Relaxed surfaces of MnSnAs2 (I-42d)

Miller indices refer to the conventional cell with roughly a = 6.0 Å, c = 11.6 Å. A slab's termination, or an adsorbate's site, needn't be the most stable one. Unless it was free, the lattice is the bulk crystal's, which may come from another functional.

A (101) slab (16 As, 8 Mn and 8 Sn atoms), relaxed in r2SCAN with the first 21 atoms held:
32
Lattice="5.9826 0 0 0 13.2148 0 0 0 24.9488" pbc="T T F"
As 2.349 10.614 6.191
As 1.501 5.958 6.884
Sn 4.757 1.353 7.088
Sn 2.791 8.174 7.08
As 4.193 11.888 7.373
Mn 0.263 10.434 7.817
Mn 2.579 4.006 8.117
As 1.295 1.731 8.377
As 4.847 8.429 8.65
Mn 0.237 6.335 9.062
Mn 2.972 13.149 9.216
As 4.538 4.493 9.745
As 1.593 11.174 9.833
Sn 3.125 9.135 10.549
Sn 0.072 2.482 10.597
As 1.437 7.18 11.178
As 4.429 0.528 11.261
Sn 3.063 5.227 11.841
Sn 0.134 11.788 11.89
As 4.584 9.749 12.606
As 1.547 3.216 12.693
Mn 5.966 7.776 13.223
Mn 3.225 1.371 13.369
As 1.851 12.496 13.788
As 4.287 5.979 14.059
Mn 5.56 3.7 14.311
Mn 3.253 10.494 14.621
As 1.2 9.045 15.063
Sn 1.776 6.374 15.362
Sn 5.781 12.75 15.363
As 4.487 1.751 15.547
As 5.337 10.31 16.248

A (101) slab with CO added as an adsorbate (16 As, 1 C, 8 Mn, 1 O and 8 Sn atoms, net moment 2 μB), relaxed in r2SCAN with the first 21 atoms held:
34
Lattice="5.9826 0 0 0 13.2148 0 0 0 24.9488" pbc="T T F"
As 2.349 10.614 6.191
As 1.501 5.958 6.884
Sn 4.757 1.353 7.088
Sn 2.791 8.174 7.08
As 4.193 11.888 7.373
Mn 0.263 10.434 7.817
Mn 2.579 4.006 8.117
As 1.295 1.731 8.377
As 4.847 8.429 8.65
Mn 0.237 6.335 9.062
Mn 2.972 13.149 9.216
As 4.538 4.493 9.745
As 1.593 11.174 9.833
Sn 3.125 9.135 10.549
Sn 0.072 2.482 10.597
As 1.437 7.18 11.178
As 4.429 0.528 11.261
Sn 3.063 5.227 11.841
Sn 0.134 11.788 11.89
As 4.584 9.749 12.606
As 1.547 3.216 12.693
Mn 5.953 7.726 13.151
Mn 3.162 1.347 13.334
As 1.86 12.449 13.852
As 4.411 5.868 14.012
Mn 5.429 3.51 14.163
Mn 3.288 10.418 14.67
As 1.313 9.034 14.853
Sn 5.583 12.718 15.137
As 4.363 1.7 15.551
Sn 2.49 6.697 15.917
C 4.024 9.3 15.964
As 5.729 10.311 16.343
O 3.955 8.189 16.556
